Relaxed point defects in Y5Al2Ni10 (Cm)

Each is one defect in a periodic cell, named by the atoms that it adds and removes. Nearby atoms may have rearranged, and its site needn't be the most stable one. Unless it was free, the lattice is the bulk crystal's, which may come from another functional.

One interstitial He atom (Al2HeNi10Y5), relaxed in r2SCAN with the lattice free:
18
Lattice="-0.0002 5.2341 0.0012 8.1699 -2.6164 0.143 19.2312 0.0011 -6.1312" pbc="T T T"
Al 22.983 2.691 -5.193
Y 18.684 2.692 -4.919
Ni 17.051 0.074 -4.325
Ni 21.223 -1.291 -4.097
Ni 21.221 1.438 -4.097
Y 15.577 2.69 -3.955
Al 11.193 2.691 -3.414
Ni 9.445 1.275 -2.451
Ni 9.446 4.107 -2.45
Ni 13.351 2.689 -2.103
Y 12.035 0.073 -1.968
Y 7.1 2.69 -1.967
Ni 7.5 0.072 -1.333
Y 2.385 0.072 -0.376
Ni 1.614 2.688 -0.42
Ni 5.437 -1.142 -0.146
Ni 5.436 1.284 -0.147
He 8.22 -2.553 0.072
